Relaxed crystal structures

Mn2Ni3Ga (P-3m1), relaxed in r2SCAN:
{"group": "P-3m1", "cell": {"a": 4.092, "c": 5.036}, "sites": [["Ga", "1a", 0, 0, 0], ["Ni", "2d", "1/3", "2/3", 0.1726], ["Ni", "1b", 0, 0, 0.5], ["Mn", "2d", "1/3", "2/3", 0.6721]]}

Mn2Ni3Ga (C2/m), relaxed in r2SCAN:
{"group": "C2/m", "cell": {"a": 7.335, "b": 3.952, "c": 5.05, "beta": 95.54}, "sites": [["Mn", "4i", 0.3357, 0, 0.1721], ["Ni", "2a", 0, 0, 0], ["Ni", "4i", 0.3317, 0, 0.672], ["Ga", "2c", 0, 0, 0.5]]}

Mn2Cu3Ga (P-3m1), relaxed in r2SCAN:
{"group": "P-3m1", "cell": {"a": 4.189, "c": 5.151}, "sites": [["Ga", "1a", 0, 0, 0], ["Cu", "2d", "1/3", "2/3", 0.1543], ["Cu", "1b", 0, 0, 0.5], ["Mn", "2d", "1/3", "2/3", 0.6575]]}

Mn2Co3Ga (P63/mmc), relaxed in r2SCAN:
{"group": "P6_3/mmc", "cell": {"a": 4.742, "c": 7.879}, "sites": [["Mn", "4f", "1/3", "2/3", 0.0705], ["Co", "6h", 0.8273, 0.6546, 0.25], ["Ga", "2a", 0, 0, 0]]}

Mn2Ni3Ga (P63/mmc), relaxed in r2SCAN:
{"group": "P6_3/mmc", "cell": {"a": 4.817, "c": 7.467}, "sites": [["Mn", "4f", "1/3", "2/3", 0.0689], ["Ni", "6h", 0.8275, 0.655, 0.25], ["Ga", "2a", 0, 0, 0]]}

Mn2Ni3Ga (Cmmm), relaxed in r2SCAN:
{"group": "Cmmm", "cell": {"a": 11.807, "b": 3.936, "c": 3.149}, "sites": [["Ga", "2a", 0, 0, 0], ["Mn", "4g", 0.3342, 0, 0], ["Ni", "4h", 0.1663, 0, 0.5], ["Ni", "2c", 0.5, 0, 0.5]]}

Mn5Ni5Ga2 (Amm2), relaxed in r2SCAN:
{"group": "Amm2", "cell": {"a": 7.668, "b": 4.849, "c": 8.352}, "sites": [["Mn", "4c", 0.1903, 0, 0.3333], ["Mn", "4c", 0.326, 0, 0.6613], ["Mn", "2a", 0, 0, 0.8143], ["Ni", "4d", 0, 0.2452, 0.5712], ["Ni", "2b", 0.5, 0, 0.1754], ["Ni", "4e", 0.5, 0.2428, 0.4139], ["Ga", "4c", 0.2571, 0, 0.0059]]}

Mn2Co3Ga (R-3m), relaxed in r2SCAN:
{"group": "R-3m", "cell": {"a": 4.733, "c": 11.956}, "sites": [["Mn", "6c", 0, 0, 0.3822], ["Co", "9d", 0.5, 0, 0.5], ["Ga", "3a", 0, 0, 0]]}

Mn2Ni3Ga (C2/m), relaxed in OFR2:
{"group": "C2/m", "cell": {"a": 7.768, "b": 3.643, "c": 5.064, "beta": 104.71}, "sites": [["Mn", "4i", 0.3294, 0, 0.1535], ["Ni", "2a", 0, 0, 0], ["Ni", "4i", 0.3373, 0, 0.6651], ["Ga", "2c", 0, 0, 0.5]]}

Mn2Ni3Ga (C2/m), relaxed in r2SCAN:
{"group": "C2/m", "cell": {"a": 7.34, "b": 3.961, "c": 10.071, "beta": 95.44}, "sites": [["Mn", "2a", 0, 0, 0], ["Mn", "2c", 0, 0, 0.5], ["Mn", "4i", 0.3279, 0, 0.3315], ["Ni", "4i", 0.0051, 0, 0.7512], ["Ni", "4i", 0.3319, 0, 0.0819], ["Ni", "4i", 0.3364, 0, 0.5831], ["Ga", "4i", 0.3364, 0, 0.834]]}
